Relaxed point defects in AsBrZn2 (Pna21)

Each is one defect in a periodic cell, named by the atoms that it adds and removes. Nearby atoms may have rearranged, and its site needn't be the most stable one. Unless it was free, the lattice is the bulk crystal's, which may come from another functional.

Li in place of one Zn atom (As12Br12LiZn23, charge +1), loosely relaxed in r2SCAN+rVV10:
48
Lattice="-7.1872 0 6.7257 0 -8.1026 6.7257 7.1872 8.1026 6.7257" pbc="T T T"
As 0.443 0.54 0.727
As -0.615 -0.754 2.563
Zn 0.034 -0.114 4.717
Zn 3.053 4.734 5.667
Zn 3.116 1.196 6.126
Zn -0.719 2.725 6.069
As 0.804 0.971 6.589
As 4.37 3.081 6.69
Br 0.537 -3.392 6.839
Br -2.98 -1.176 6.828
Zn -0.808 -5.56 7.064
Zn -4.343 0.867 7.105
Zn -3.738 -4.937 8.933
Zn 0.323 0.577 8.867
Zn 4.162 3.32 9.014
Zn -2.843 3.39 9.086
Zn -6.655 -2.871 9.189
Zn 4.161 7.083 9.159
Li 1.575 -5.489 9.3
Zn 0.635 -2.78 9.386
Zn -2.937 -1.526 9.434
Zn 4.214 -1.246 9.44
Zn 0.765 5.427 9.438
Br 2.915 0.996 9.964
Br -0.47 3.054 9.992
As 3.051 5.16 10
Br -4.335 -7.126 10.119
As 2.876 -3.117 10.058
As -0.753 -1.06 10.113
Br 6.545 3.098 10.067
Br -0.713 -4.997 10.198
As -4.515 -3.089 10.158
Br -3.906 0.98 10.181
Zn 3.305 4.851 12.314
Zn -4.259 -3.623 12.432
Zn -0.536 -0.86 12.459
Zn 2.843 1.13 12.612
Zn -0.623 2.759 12.664
Br 4.074 -1.072 13.275
Br 0.701 4.971 13.286
As 0.644 0.929 13.398
As 4.131 2.937 13.421
As -3.001 -5.294 13.515
Br 0.531 -3.106 13.469
Br -3.021 -1.161 13.472
Zn 0.39 0.891 15.745
As -0.708 -0.929 16.798
Zn -0.405 -0.825 19.116

Li in place of one Zn atom (As12Br12LiZn23, atomic moments summing to 0.5 μB), relaxed in r2SCAN+rVV10:
48
Lattice="-7.1872 0 6.7257 0 -8.1026 6.7257 7.1872 8.1026 6.7257" pbc="T T T"
Zn 0.406 0.801 2.31
As -0.671 -1.031 3.311
Zn 3.123 4.883 5.548
Zn -0.376 -0.774 5.63
Zn -0.628 -5.32 5.911
Zn 2.907 1.392 5.958
Zn -0.675 2.778 6.425
Br 0.651 -3.067 6.495
As 4.333 3.156 6.606
Br -2.886 -0.973 6.722
As 0.749 0.95 6.775
Li 0.195 -3.425 8.913
Zn 3.994 3.381 8.939
Zn -3.112 -4.927 9.1
Zn 0.653 0.725 9.13
Zn -6.435 -2.76 9.335
Zn -2.567 -1.473 9.312
Zn 4.097 -1.252 9.401
Zn 4.254 6.9 9.421
Zn 0.608 5.234 9.491
As -4.191 -3.022 10.02
Br 6.595 3.028 10.02
Br -4.224 -7.094 10.124
As 2.377 -2.731 10.083
As -0.327 -1.197 10.11
Br -4.239 1.1 10.084
Br 3.107 1.128 10.095
Br -0.443 2.93 10.12
As 2.882 5.115 10.085
Br -0.776 -5.268 10.262
Zn -3.896 -3.195 12.343
Zn -0.384 -0.857 12.445
Zn 3.22 4.822 12.394
Zn -0.608 2.783 12.697
Zn -4.228 -6.81 12.801
Zn 2.955 1.285 12.899
As -6.479 -7.106 13.421
Br -2.94 -0.964 13.415
Br 0.673 5.062 13.436
Br 4.193 -0.991 13.46
As 0.697 0.973 13.476
As 4.368 3.075 13.471
As -2.959 -4.968 13.578
Br 0.601 -3.079 13.571
Zn -3.81 -4.64 15.754
Zn 0.233 0.696 15.765
As -0.842 -1.115 16.842
Zn -0.475 -0.784 19.151

Li in place of one Zn atom (As24Br24LiZn47, charge -1), relaxed in r2SCAN+rVV10:
96
Lattice="7.1872 8.1026 -6.7257 -7.1872 -8.1026 -6.7257 -14.3744 8.1026 0" pbc="T T T"
Zn -10.429 3.282 -11.154
Zn -6.745 0.781 -11.098
Zn -3.193 3.246 -11.136
Li 0.676 1.176 -10.765
Zn -10.16 6.821 -10.769
Zn -6.573 5.284 -10.738
Zn -13.804 5.439 -10.709
Zn -2.933 -1.381 -10.635
As -0.732 -0.793 -10.253
As -4.405 -3.099 -10.06
As -7.931 -0.978 -10.067
Br -11.435 1.026 -10.063
Br -15.015 3.041 -10.07
Br -7.85 3.046 -10.074
As -4.329 5.034 -10.096
As -11.561 5.051 -10.093
As -7.922 7.093 -10.091
Br -4.251 1.028 -10.049
Br -0.712 3.165 -10.02
Br -11.249 9.129 -10.017
Zn -14.793 7.315 -7.934
Zn -11.156 -3.311 -7.775
Zn -11.201 4.821 -7.776
Zn -3.992 4.792 -7.776
Zn 3.231 4.868 -7.768
Zn -7.606 7.326 -7.769
Zn -4.003 -3.271 -7.745
Zn -14.838 -0.789 -7.739
Zn -7.574 -0.815 -7.74
Zn -0.393 7.329 -7.743
Zn -11.391 1.219 -7.365
Zn -4.204 1.224 -7.386
Zn -18.697 1.342 -7.447
Zn -14.971 2.806 -7.41
Zn -7.801 2.802 -7.394
Zn -0.617 2.792 -7.385
Zn -4.207 9.318 -7.367
Zn -11.376 9.376 -7.358
Zn -0.598 10.913 -7.352
Zn -7.762 10.952 -7.354
Zn -7.737 -5.46 -7.284
Zn 3.026 9.296 -7.323
As 0.734 0.953 -6.794
As -9.999 -5.071 -6.728
Br -13.725 -3.044 -6.708
Br -6.559 -3.037 -6.687
Br -17.315 -1.046 -6.705
Br -10.14 -1.039 -6.696
Br -2.99 -1.028 -6.715
As -13.644 0.979 -6.728
As -6.453 0.993 -6.722
As -17.219 3.042 -6.744
As -10.049 3.049 -6.732
As -2.858 3.032 -6.705
Br -13.736 5.058 -6.722
Br -6.551 5.065 -6.709
Br 0.614 5.068 -6.696
Br -10.142 7.068 -6.708
Br -2.953 7.056 -6.699
Br 4.211 7.06 -6.726
As -6.457 9.091 -6.718
As 0.757 9.104 -6.702
As -2.859 11.142 -6.738
As -10.02 11.185 -6.709
Br -6.515 13.156 -6.737
As -6.401 -7.205 -6.505
Zn 0.357 0.763 -4.476
Zn -13.982 0.78 -4.405
Zn -6.775 0.819 -4.394
Zn -17.557 3.27 -4.424
Zn -10.394 3.278 -4.413
Zn -3.177 3.264 -4.383
Zn -6.803 8.901 -4.39
Zn -10.377 11.382 -4.388
Zn -6.598 -2.77 -4.02
Zn -10.165 -1.251 -4.001
Zn -3.012 -1.261 -4.03
Zn -13.759 5.303 -4.038
Zn -6.589 5.297 -4.006
Zn 0.545 5.274 -4.024
Zn -10.179 6.875 -4.017
Zn -2.991 6.872 -3.994
As -4.353 -3.077 -3.366
Br -0.653 3.007 -3.368
As -4.336 5.048 -3.361
As -11.52 5.056 -3.36
As -15.133 7.104 -3.385
As -7.933 7.114 -3.35
Br -11.435 9.123 -3.408
As -7.926 -0.944 -3.345
Br -11.43 1.027 -3.344
Br -4.233 1.022 -3.335
Br -14.991 3.038 -3.349
Br -7.837 3.051 -3.341
Zn -14.677 7.436 -1.106
Zn -11.206 4.829 -1.028
